Relaxed structures from a DFT study of Pb at the Σ5 (210)[001] symmetric tilt grain boundary in fcc Cu

They can include metastable forms and reference structures, such as a clean host or a free molecule. Learned potentials proposed many of the starting structures, and made any amorphous part.

A periodic cell (Cu107Pb), relaxed in r2SCAN:
108
Lattice="10.727 0 0 0 10.727 0 0 0 10.727" pbc="T T T"
Cu 0.016 0 0
Cu 3.559 0 0
Pb 7.151 0 0
Cu 1.787 1.795 0
Cu 5.276 1.876 -0.001
Cu 9.027 1.875 0
Cu 0.027 3.603 0
Cu 3.547 3.603 0
Cu 7.152 3.592 0
Cu 1.787 5.363 0
Cu 5.356 5.363 0
Cu 8.946 5.363 0
Cu 0.027 7.123 0
Cu 3.548 7.123 0
Cu 7.15 7.134 0
Cu 1.788 8.932 0
Cu 5.275 8.851 0
Cu 9.025 8.851 0.001
Cu 1.788 -0.001 1.796
Cu 0.022 1.803 1.805
Cu 3.553 1.803 1.804
Cu 1.787 3.585 1.798
Cu 5.348 3.599 1.803
Cu 8.955 3.599 1.804
Cu 0.009 5.364 1.797
Cu 3.566 5.363 1.798
Cu 7.151 5.364 1.795
Cu 1.788 7.142 1.798
Cu 5.347 7.128 1.804
Cu 8.954 7.128 1.803
Cu 0.023 8.923 1.804
Cu 3.553 8.923 1.805
Cu 5.276 -0.001 1.876
Cu 9.026 -0.001 1.876
Cu 7.151 1.875 1.876
Cu 7.151 8.851 1.875
Cu 0.027 -0.001 3.604
Cu 3.549 0 3.604
Cu 7.151 -0.001 3.593
Cu 1.788 1.798 3.586
Cu 5.348 1.803 3.598
Cu 8.955 1.803 3.599
Cu 0.008 3.585 3.585
Cu 3.566 3.585 3.585
Cu 7.151 3.603 3.604
Cu 1.787 5.363 3.582
Cu 5.353 5.363 3.585
Cu 8.948 5.364 3.585
Cu 0.008 7.142 3.584
Cu 3.566 7.141 3.585
Cu 7.151 7.124 3.603
Cu 1.788 8.929 3.586
Cu 5.347 8.923 3.599
Cu 8.954 8.923 3.598
Cu 1.787 0 5.364
Cu 5.357 0 5.364
Cu 8.945 -0.001 5.364
Cu 0.009 1.798 5.364
Cu 3.566 1.798 5.363
Cu 7.152 1.794 5.364
Cu 1.787 3.583 5.364
Cu 5.353 3.585 5.364
Cu 8.948 3.585 5.363
Cu 0.006 5.363 5.364
Cu 3.568 5.363 5.364
Cu 7.151 5.363 5.364
Cu 1.787 7.144 5.363
Cu 5.353 7.142 5.364
Cu 8.949 7.142 5.363
Cu 0.009 8.928 5.364
Cu 3.566 8.928 5.363
Cu 7.15 8.933 5.363
Cu 0.026 -0.001 7.123
Cu 3.547 0 7.123
Cu 7.151 0 7.134
Cu 1.786 1.798 7.141
Cu 5.348 1.803 7.129
Cu 8.954 1.803 7.128
Cu 0.008 3.585 7.142
Cu 3.566 3.584 7.143
Cu 7.151 3.602 7.124
Cu 1.787 5.363 7.145
Cu 5.354 5.363 7.142
Cu 8.948 5.363 7.142
Cu 0.008 7.141 7.142
Cu 3.566 7.142 7.143
Cu 7.151 7.124 7.123
Cu 1.787 8.928 7.141
Cu 5.347 8.924 7.128
Cu 8.954 8.923 7.129
Cu 1.786 0 8.932
Cu 5.275 0 8.851
Cu 9.026 0 8.851
Cu 0.021 1.803 8.922
Cu 3.552 1.803 8.924
Cu 7.151 1.875 8.852
Cu 1.787 3.585 8.929
Cu 5.348 3.598 8.924
Cu 8.954 3.599 8.923
Cu 0.008 5.363 8.929
Cu 3.566 5.363 8.93
Cu 7.15 5.363 8.932
Cu 1.788 7.142 8.929
Cu 5.347 7.128 8.923
Cu 8.954 7.128 8.924
Cu 0.022 8.923 8.923
Cu 3.552 8.924 8.922
Cu 7.151 8.852 8.852

A periodic cell (Cu108Pb), relaxed in r2SCAN:
109
Lattice="10.727 0 0 0 10.727 0 0 0 10.727" pbc="T T T"
Cu 0.067 7.179 0.069
Cu 3.506 7.179 0.067
Pb 1.787 0.105 1.786
Cu 5.443 0.117 1.787
Cu 8.858 0.116 1.787
Cu 7.149 1.834 1.787
Cu 3.68 1.942 1.785
Cu 10.62 1.942 1.787
Cu 5.479 3.583 1.786
Cu 8.818 3.58 1.786
Cu 1.788 3.653 1.786
Cu 3.834 5.255 1.785
Cu 10.459 5.252 1.785
Cu 7.151 5.409 1.786
Cu 1.781 6.123 1.787
Cu 5.41 7.173 1.786
Cu 8.89 7.173 1.786
Cu 1.79 8.216 1.786
Cu 7.15 8.992 1.786
Cu 3.898 9.056 1.788
Cu 10.407 9.054 1.788
Cu 0.068 7.178 3.505
Cu 3.505 7.178 3.504
Cu 7.151 0.05 3.608
Cu 5.402 1.85 3.615
Cu 8.898 1.85 3.615
Cu 3.625 3.616 3.625
Cu 7.149 3.633 3.616
Cu 10.675 3.618 3.626
Cu 5.398 5.418 3.615
Cu 8.901 5.417 3.617
Cu 7.151 7.194 3.589
Cu 5.414 8.974 3.628
Cu 8.888 8.973 3.628
Cu 3.677 0.073 3.678
Cu 10.622 0.072 3.679
Cu 1.785 1.941 3.68
Cu 1.788 5.255 3.838
Cu 1.786 9.056 3.895
Cu 5.402 0.047 5.403
Cu 8.898 0.047 5.403
Cu 1.786 0.116 5.443
Cu 3.614 1.849 5.403
Cu 7.15 1.846 5.39
Cu 10.686 1.85 5.403
Cu 5.388 3.637 5.388
Cu 8.911 3.638 5.389
Cu 3.617 5.418 5.4
Cu 7.149 5.428 5.383
Cu 10.683 5.418 5.4
Cu 1.786 7.174 5.409
Cu 5.357 7.193 5.357
Cu 8.942 7.192 5.358
Cu 3.627 8.975 5.412
Cu 7.151 8.966 5.389
Cu 10.673 8.974 5.414
Cu 1.786 3.582 5.481
Cu 3.606 0.05 7.149
Cu 7.15 0.041 7.149
Cu 1.788 1.834 7.15
Cu 5.389 1.846 7.15
Cu 8.911 1.845 7.15
Cu 3.616 3.633 7.149
Cu 3.589 7.195 7.15
Cu 7.15 7.194 7.15
Cu 1.786 8.992 7.15
Cu 5.388 8.966 7.15
Cu 8.912 8.967 7.15
Cu 10.694 0.051 7.15
Cu 7.15 3.641 7.15
Cu 10.683 3.633 7.15
Cu 1.786 5.409 7.15
Cu 5.384 5.428 7.15
Cu 8.916 5.428 7.15
Cu 10.711 7.195 7.151
Cu 1.786 3.581 8.819
Cu 5.401 0.046 8.896
Cu 8.897 0.047 8.897
Cu 1.787 0.117 8.857
Cu 7.149 1.844 8.91
Cu 10.686 1.849 8.897
Cu 3.614 1.85 8.896
Cu 5.389 3.638 8.911
Cu 8.911 3.636 8.911
Cu 3.617 5.417 8.9
Cu 7.15 5.428 8.916
Cu 10.683 5.416 8.901
Cu 1.786 7.174 8.891
Cu 5.358 7.193 8.941
Cu 8.943 7.193 8.943
Cu 3.627 8.974 8.887
Cu 7.15 8.967 8.911
Cu 10.672 8.975 8.886
Cu 1.786 9.057 10.404
Cu 1.787 5.253 10.463
Cu 3.677 0.072 10.621
Cu 10.622 0.073 10.622
Cu 1.787 1.941 10.62
Cu 7.149 0.05 10.693
Cu 5.401 1.85 10.684
Cu 8.897 1.849 10.686
Cu 3.626 3.617 10.673
Cu 7.149 3.633 10.683
Cu 10.675 3.614 10.674
Cu 5.398 5.418 10.683
Cu 8.9 5.416 10.682
Cu 7.151 7.195 10.71
Cu 5.413 8.974 10.672
Cu 8.888 8.975 10.673

A periodic cell (Cu179Pb), relaxed in r2SCAN with the first 30 atoms held:
180
Lattice="10.727 0 0 3.5757 7.9954 0 0 0 24.6857" pbc="T T T"
Cu 2.682 3.903 0
Cu 6.257 3.903 0
Cu 9.833 3.903 0
Cu 4.47 7.901 0
Cu 8.045 7.901 0
Cu 11.621 7.901 0
Cu 4.47 2.358 1.133
Cu 8.045 2.358 1.133
Cu 11.621 2.358 1.133
Cu 6.257 6.355 1.133
Cu 9.833 6.355 1.133
Cu 13.409 6.355 1.133
Cu 2.682 0.771 1.672
Cu 6.257 0.771 1.672
Cu 9.833 0.771 1.672
Cu 4.47 4.769 1.672
Cu 8.045 4.769 1.672
Cu 11.621 4.769 1.672
Cu 2.682 0.771 23.013
Cu 6.257 0.771 23.013
Cu 9.833 0.771 23.013
Cu 4.47 4.769 23.013
Cu 8.045 4.769 23.013
Cu 11.621 4.769 23.013
Cu 4.47 2.358 23.553
Cu 8.045 2.358 23.553
Cu 11.621 2.358 23.553
Cu 6.257 6.355 23.553
Cu 9.833 6.355 23.553
Cu 13.409 6.355 23.553
Cu 2.683 3.205 2.55
Cu 6.257 3.205 2.551
Cu 9.833 3.205 2.551
Cu 4.469 7.2 2.555
Cu 8.045 7.2 2.554
Cu 11.621 7.2 2.553
Cu 0.893 1.562 3.39
Cu 4.471 1.562 3.39
Cu 8.044 1.563 3.389
Cu 2.684 5.559 3.395
Cu 6.256 5.56 3.395
Cu 9.832 5.56 3.394
Cu 4.47 3.977 4.142
Cu 8.044 3.979 4.14
Cu 11.621 3.976 4.139
Cu 6.257 7.973 4.143
Cu 9.835 7.973 4.139
Cu 13.407 7.973 4.139
Cu 2.684 2.377 4.94
Cu 6.259 2.38 4.944
Cu 9.829 2.378 4.941
Cu 11.623 6.37 4.949
Cu 4.468 6.371 4.955
Cu 8.044 6.374 4.951
Cu 0.888 0.768 5.749
Cu 4.475 0.771 5.752
Cu 8.045 0.769 5.751
Cu 2.682 4.761 5.766
Cu 6.256 4.77 5.766
Cu 9.833 4.765 5.759
Cu 4.474 3.169 6.533
Cu 8.044 3.173 6.531
Cu 11.617 3.162 6.525
Cu 6.255 7.165 6.535
Cu 9.839 7.162 6.527
Cu 13.404 7.159 6.528
Cu 2.68 1.567 7.317
Cu 6.268 1.566 7.334
Cu 9.823 1.565 7.33
Cu 11.622 5.544 7.344
Cu 8.049 5.563 7.347
Cu 4.462 5.553 7.357
Cu 9.832 3.958 8.147
Cu 4.451 7.961 8.125
Cu 8.06 7.963 8.126
Cu 11.623 7.952 8.135
Cu 2.675 3.941 8.162
Cu 6.262 3.964 8.156
Cu 4.484 2.373 8.899
Cu 8.05 2.379 8.908
Cu 11.6 2.376 8.9
Cu 6.252 6.377 8.906
Cu 9.862 6.365 8.903
Cu 13.382 6.353 8.907
Cu 6.296 0.744 9.73
Cu 9.8 0.742 9.723
Cu 2.675 0.789 9.665
Cu 8.056 4.749 9.738
Cu 4.46 4.71 9.756
Cu 11.615 4.719 9.766
Cu 4.397 7.152 10.513
Cu 8.109 7.17 10.512
Cu 2.674 3.161 10.649
Cu 6.303 3.173 10.617
Cu 9.796 3.2 10.628
Cu 11.627 7.161 10.642
Cu 0.796 1.625 11.181
Cu 4.554 1.631 11.18
Cu 8.057 1.575 11.205
Cu 6.258 5.521 11.18
Cu 2.676 5.56 11.205
Cu 9.833 5.592 11.204
Pb 2.676 0.024 12.342
Cu 6.285 0.021 12.343
Cu 4.482 4.01 12.343
Cu 8.053 4.03 12.342
Cu 11.599 4.025 12.342
Cu 13.389 7.992 12.341
Cu 0.797 1.626 13.505
Cu 4.555 1.63 13.506
Cu 8.059 1.576 13.479
Cu 6.259 5.524 13.508
Cu 2.676 5.56 13.48
Cu 9.835 5.594 13.48
Cu 2.673 3.161 14.035
Cu 11.628 7.162 14.04
Cu 6.302 3.173 14.065
Cu 9.797 3.2 14.055
Cu 4.396 7.151 14.171
Cu 8.11 7.171 14.174
Cu 4.46 4.71 14.927
Cu 8.059 4.75 14.948
Cu 11.615 4.72 14.919
Cu 6.298 0.745 14.954
Cu 9.8 0.743 14.962
Cu 2.675 0.79 15.02
Cu 4.484 2.375 15.785
Cu 8.05 2.381 15.776
Cu 11.599 2.378 15.785
Cu 6.252 6.38 15.779
Cu 9.863 6.367 15.782
Cu 13.381 6.354 15.778
Cu 2.676 3.941 16.521
Cu 6.262 3.966 16.526
Cu 9.832 3.959 16.538
Cu 11.623 7.952 16.55
Cu 4.449 7.961 16.56
Cu 8.061 7.964 16.558
Cu 6.268 1.567 17.35
Cu 11.623 5.544 17.342
Cu 4.462 5.553 17.328
Cu 8.05 5.566 17.338
Cu 2.68 1.569 17.367
Cu 9.823 1.565 17.356
Cu 4.474 3.17 18.152
Cu 8.044 3.175 18.153
Cu 11.617 3.163 18.16
Cu 6.255 7.168 18.151
Cu 9.84 7.163 18.159
Cu 13.403 7.159 18.157
Cu 0.888 0.768 18.937
Cu 4.475 0.771 18.933
Cu 8.045 0.769 18.934
Cu 2.682 4.759 18.92
Cu 6.256 4.769 18.917
Cu 9.833 4.765 18.926
Cu 2.683 2.376 19.744
Cu 6.259 2.379 19.741
Cu 9.829 2.378 19.744
Cu 4.469 6.371 19.73
Cu 8.044 6.375 19.734
Cu 11.622 6.369 19.738
Cu 4.471 3.976 20.543
Cu 8.044 3.98 20.545
Cu 11.621 3.976 20.547
Cu 6.257 7.975 20.543
Cu 9.835 7.974 20.547
Cu 13.407 7.972 20.548
Cu 0.894 1.561 21.296
Cu 4.472 1.561 21.296
Cu 8.044 1.561 21.297
Cu 2.684 5.556 21.291
Cu 6.257 5.559 21.29
Cu 9.832 5.559 21.292
Cu 2.683 3.203 22.135
Cu 6.258 3.205 22.134
Cu 9.832 3.204 22.135
Cu 4.47 7.2 22.13
Cu 8.044 7.2 22.131
Cu 11.621 7.199 22.133

A periodic cell (Cu179Pb), relaxed in r2SCAN with the first 30 atoms held:
180
Lattice="10.727 0 0 3.5757 7.9954 0 0 0 24.6857" pbc="T T T"
Cu 2.682 3.903 0
Cu 6.257 3.903 0
Cu 9.833 3.903 0
Cu 4.47 7.901 0
Cu 8.045 7.901 0
Cu 11.621 7.901 0
Cu 4.47 2.358 1.133
Cu 8.045 2.358 1.133
Cu 11.621 2.358 1.133
Cu 6.257 6.355 1.133
Cu 9.833 6.355 1.133
Cu 13.409 6.355 1.133
Cu 2.682 0.771 1.672
Cu 6.257 0.771 1.672
Cu 9.833 0.771 1.672
Cu 4.47 4.769 1.672
Cu 8.045 4.769 1.672
Cu 11.621 4.769 1.672
Cu 2.682 0.771 23.013
Cu 6.257 0.771 23.013
Cu 9.833 0.771 23.013
Cu 4.47 4.769 23.013
Cu 8.045 4.769 23.013
Cu 11.621 4.769 23.013
Cu 4.47 2.358 23.553
Cu 8.045 2.358 23.553
Cu 11.621 2.358 23.553
Cu 6.257 6.355 23.553
Cu 9.833 6.355 23.553
Cu 13.409 6.355 23.553
Cu 2.681 3.194 2.553
Cu 6.259 3.194 2.555
Cu 9.833 3.194 2.557
Cu 4.469 7.191 2.554
Cu 8.046 7.191 2.554
Cu 11.622 7.192 2.554
Cu 0.89 1.546 3.392
Cu 4.472 1.548 3.39
Cu 8.047 1.546 3.395
Cu 2.681 5.542 3.391
Cu 6.258 5.544 3.393
Cu 9.835 5.545 3.394
Cu 4.47 3.955 4.14
Cu 8.047 3.954 4.147
Cu 11.62 3.953 4.146
Cu 6.256 7.954 4.137
Cu 9.837 7.952 4.139
Cu 13.407 7.952 4.143
Cu 2.68 2.35 4.944
Cu 6.262 2.348 4.949
Cu 4.466 6.345 4.947
Cu 8.047 6.346 4.948
Cu 11.625 6.345 4.95
Cu 9.832 2.345 4.957
Cu 4.471 0.734 5.745
Cu 0.889 0.735 5.759
Cu 8.048 0.731 5.767
Cu 2.681 4.732 5.76
Cu 6.257 4.73 5.756
Cu 9.835 4.73 5.759
Cu 4.472 3.13 6.528
Cu 8.047 3.121 6.545
Cu 11.619 3.126 6.543
Cu 6.252 7.124 6.523
Cu 9.84 7.121 6.526
Cu 13.409 7.126 6.538
Cu 2.69 1.523 7.32
Cu 6.251 1.511 7.335
Cu 4.473 5.513 7.338
Cu 8.043 5.506 7.331
Cu 11.623 5.514 7.346
Cu 9.832 1.515 7.366
Cu 4.478 7.915 8.146
Cu 8.043 7.892 8.109
Cu 2.687 3.912 8.156
Cu 6.258 3.907 8.151
Cu 9.83 3.906 8.151
Cu 11.616 7.903 8.168
Cu 4.476 2.331 8.904
Cu 8.003 2.305 8.921
Cu 11.658 2.319 8.914
Cu 6.255 6.317 8.897
Cu 9.821 6.309 8.896
Cu 13.426 6.316 8.902
Cu 6.188 0.65 9.718
Cu 2.738 0.691 9.68
Cu 4.482 4.684 9.741
Cu 8.016 4.726 9.734
Cu 11.642 4.732 9.745
Cu 9.844 0.636 9.759
Cu 6.244 3.132 10.65
Cu 2.696 3.162 10.647
Cu 4.509 7.096 10.594
Cu 7.987 7.143 10.624
Cu 11.645 7.08 10.629
Pb 9.837 3.055 11.088
Cu 1.085 1.392 11.195
Cu 7.872 1.374 11.196
Cu 4.452 1.557 11.2
Cu 6.237 5.542 11.209
Cu 2.739 5.57 11.202
Cu 9.794 5.7 11.222
Cu 9.863 0.025 12.334
Cu 4.474 4.023 12.347
Cu 6.179 0.01 12.371
Cu 6.305 7.991 12.371
Cu 7.881 4.191 12.485
Cu 11.779 4.243 12.466
Cu 4.461 1.625 13.477
Cu 0.913 1.702 13.462
Cu 8.023 1.671 13.464
Cu 9.824 5.647 13.509
Cu 2.761 5.685 13.49
Cu 6.182 5.662 13.499
Cu 11.632 7.235 13.999
Cu 6.213 3.229 14.083
Cu 2.718 3.251 14.073
Cu 9.828 3.262 14.097
Cu 8.022 7.205 14.072
Cu 4.476 7.293 14.062
Cu 2.681 0.811 14.924
Cu 6.255 0.781 14.909
Cu 9.827 0.817 14.895
Cu 11.65 4.825 14.939
Cu 4.466 4.809 14.968
Cu 8.01 4.809 14.953
Cu 4.468 2.424 15.767
Cu 8.033 2.434 15.754
Cu 11.624 2.444 15.755
Cu 6.24 6.442 15.78
Cu 9.836 6.429 15.772
Cu 13.414 6.45 15.768
Cu 0.888 0.03 16.523
Cu 4.468 0.01 16.521
Cu 8.046 0.014 16.501
Cu 2.685 4.014 16.537
Cu 6.247 4.011 16.542
Cu 9.832 4.02 16.523
Cu 2.68 1.61 17.328
Cu 6.258 1.603 17.32
Cu 9.828 1.613 17.314
Cu 4.463 5.616 17.348
Cu 8.04 5.612 17.336
Cu 11.626 5.612 17.334
Cu 4.468 3.207 18.148
Cu 8.044 3.21 18.138
Cu 11.618 3.211 18.14
Cu 9.835 7.207 18.142
Cu 13.405 7.214 18.144
Cu 6.254 7.212 18.15
Cu 0.889 0.807 18.915
Cu 4.471 0.804 18.912
Cu 8.044 0.804 18.907
Cu 2.68 4.802 18.923
Cu 6.256 4.804 18.923
Cu 9.832 4.803 18.916
Cu 2.679 2.404 19.728
Cu 6.258 2.403 19.725
Cu 9.831 2.405 19.724
Cu 4.466 6.407 19.737
Cu 8.045 6.405 19.732
Cu 11.62 6.403 19.731
Cu 2.682 0.004 20.541
Cu 6.258 0.002 20.538
Cu 9.83 0.003 20.54
Cu 4.469 3.998 20.54
Cu 8.045 3.999 20.536
Cu 11.619 3.998 20.538
Cu 0.892 1.577 21.288
Cu 4.47 1.577 21.287
Cu 8.045 1.577 21.285
Cu 2.681 5.575 21.291
Cu 6.258 5.576 21.29
Cu 9.834 5.574 21.288
Cu 2.682 3.211 22.129
Cu 6.258 3.212 22.128
Cu 9.832 3.212 22.128
Cu 4.469 7.211 22.132
Cu 8.046 7.21 22.131
Cu 11.62 7.21 22.131

A periodic cell (Cu180Pb), relaxed in r2SCAN with the first 30 atoms held:
181
Lattice="10.727 0 0 3.5757 7.9954 0 0 0 24.6857" pbc="T T T"
Cu 2.682 3.903 0
Cu 6.257 3.903 0
Cu 9.833 3.903 0
Cu 4.47 7.901 0
Cu 8.045 7.901 0
Cu 11.621 7.901 0
Cu 4.47 2.358 1.133
Cu 8.045 2.358 1.133
Cu 11.621 2.358 1.133
Cu 6.257 6.355 1.133
Cu 9.833 6.355 1.133
Cu 13.409 6.355 1.133
Cu 2.682 0.771 1.672
Cu 6.257 0.771 1.672
Cu 9.833 0.771 1.672
Cu 4.47 4.769 1.672
Cu 8.045 4.769 1.672
Cu 11.621 4.769 1.672
Cu 2.682 0.771 23.013
Cu 6.257 0.771 23.013
Cu 9.833 0.771 23.013
Cu 4.47 4.769 23.013
Cu 8.045 4.769 23.013
Cu 11.621 4.769 23.013
Cu 4.47 2.358 23.553
Cu 8.045 2.358 23.553
Cu 11.621 2.358 23.553
Cu 6.257 6.355 23.553
Cu 9.833 6.355 23.553
Cu 13.409 6.355 23.553
Cu 2.682 3.205 2.543
Cu 6.259 3.205 2.542
Cu 9.832 3.204 2.543
Cu 4.471 7.198 2.545
Cu 11.62 7.197 2.545
Cu 8.045 7.197 2.552
Cu 0.892 1.56 3.38
Cu 4.47 1.561 3.378
Cu 8.046 1.556 3.378
Cu 2.682 5.553 3.385
Cu 6.262 5.554 3.392
Cu 9.828 5.554 3.389
Cu 4.475 3.97 4.132
Cu 8.045 3.972 4.134
Cu 11.615 3.973 4.128
Cu 6.256 7.968 4.125
Cu 9.834 7.966 4.128
Cu 13.409 7.966 4.122
Cu 2.678 2.374 4.924
Cu 6.266 2.372 4.924
Cu 9.828 2.374 4.925
Cu 4.472 6.362 4.931
Cu 11.618 6.364 4.931
Cu 8.046 6.362 4.953
Cu 0.887 0.762 5.724
Cu 4.47 0.765 5.714
Cu 8.051 0.762 5.73
Cu 2.681 4.751 5.734
Cu 6.265 4.748 5.762
Cu 9.825 4.76 5.759
Cu 4.479 3.144 6.511
Cu 8.051 3.164 6.527
Cu 11.607 3.161 6.508
Cu 6.25 7.145 6.501
Cu 9.839 7.154 6.514
Cu 13.41 7.151 6.497
Cu 2.667 1.549 7.288
Cu 6.27 1.562 7.296
Cu 9.835 1.563 7.307
Cu 4.464 5.524 7.307
Cu 11.629 5.549 7.315
Cu 8.038 5.539 7.375
Cu 8.032 7.96 8.043
Cu 2.681 3.919 8.094
Cu 4.461 7.936 8.085
Cu 11.645 7.957 8.101
Cu 6.258 3.926 8.172
Cu 9.832 3.959 8.156
Cu 4.45 2.332 8.882
Cu 8.064 2.379 8.901
Cu 11.622 2.357 8.877
Cu 6.194 6.329 8.872
Cu 13.44 6.34 8.866
Cu 9.856 6.359 8.885
Cu 6.269 0.77 9.636
Cu 2.622 0.736 9.668
Cu 9.883 0.738 9.682
Cu 4.414 4.667 9.702
Cu 11.681 4.716 9.682
Cu 8.034 4.717 9.835
Cu 7.967 7.199 10.319
Cu 11.726 7.152 10.479
Cu 6.236 3.107 10.64
Cu 9.908 3.14 10.586
Cu 2.64 3.154 10.587
Cu 4.432 7.159 10.571
Cu 0.912 1.54 11.201
Cu 4.349 1.575 11.174
Cu 8.171 1.569 11.161
Cu 6.077 5.501 11.167
Cu 9.99 5.478 11.156
Cu 2.694 5.554 11.198
Pb 6.299 0.056 12.342
Cu 8.112 3.74 12.346
Cu 4.388 3.926 12.343
Cu 11.688 3.95 12.344
Cu 8.011 6.079 12.339
Cu 6.201 7.924 12.34
Cu 13.468 7.965 12.343
Cu 0.914 1.539 13.484
Cu 4.351 1.574 13.513
Cu 8.17 1.565 13.527
Cu 6.081 5.498 13.518
Cu 9.985 5.477 13.534
Cu 2.695 5.553 13.487
Cu 6.236 3.105 14.047
Cu 9.908 3.137 14.099
Cu 2.642 3.152 14.097
Cu 4.434 7.157 14.11
Cu 11.726 7.149 14.206
Cu 7.967 7.193 14.364
Cu 8.034 4.715 14.855
Cu 2.622 0.732 15.016
Cu 9.885 0.735 15.001
Cu 6.268 0.767 15.049
Cu 4.416 4.665 14.983
Cu 11.681 4.715 15.003
Cu 4.449 2.331 15.805
Cu 8.064 2.378 15.786
Cu 11.623 2.357 15.808
Cu 6.194 6.327 15.814
Cu 13.441 6.339 15.818
Cu 9.855 6.36 15.802
Cu 6.257 3.923 16.514
Cu 9.832 3.958 16.527
Cu 2.681 3.918 16.591
Cu 4.461 7.934 16.599
Cu 8.03 7.957 16.641
Cu 11.646 7.956 16.583
Cu 8.037 5.538 17.312
Cu 2.667 1.547 17.397
Cu 6.27 1.56 17.389
Cu 9.836 1.562 17.377
Cu 4.465 5.522 17.38
Cu 11.63 5.55 17.369
Cu 4.477 3.143 18.175
Cu 8.051 3.162 18.158
Cu 11.607 3.162 18.177
Cu 6.248 7.143 18.185
Cu 13.411 7.15 18.188
Cu 9.84 7.154 18.172
Cu 6.265 4.745 18.924
Cu 9.825 4.759 18.924
Cu 0.887 0.76 18.961
Cu 4.47 0.763 18.972
Cu 8.052 0.761 18.954
Cu 2.681 4.749 18.952
Cu 8.046 6.361 19.733
Cu 2.678 2.372 19.761
Cu 6.266 2.369 19.761
Cu 9.828 2.373 19.759
Cu 4.471 6.359 19.757
Cu 11.618 6.364 19.753
Cu 4.475 3.968 20.555
Cu 8.046 3.969 20.551
Cu 11.615 3.973 20.557
Cu 6.256 7.967 20.562
Cu 9.835 7.967 20.557
Cu 13.408 7.966 20.565
Cu 0.892 1.558 21.306
Cu 4.471 1.559 21.308
Cu 8.047 1.555 21.308
Cu 2.681 5.552 21.302
Cu 6.263 5.551 21.295
Cu 9.829 5.553 21.295
Cu 2.682 3.203 22.142
Cu 6.26 3.202 22.142
Cu 9.831 3.204 22.143
Cu 4.471 7.197 22.141
Cu 8.046 7.196 22.134
Cu 11.619 7.197 22.141
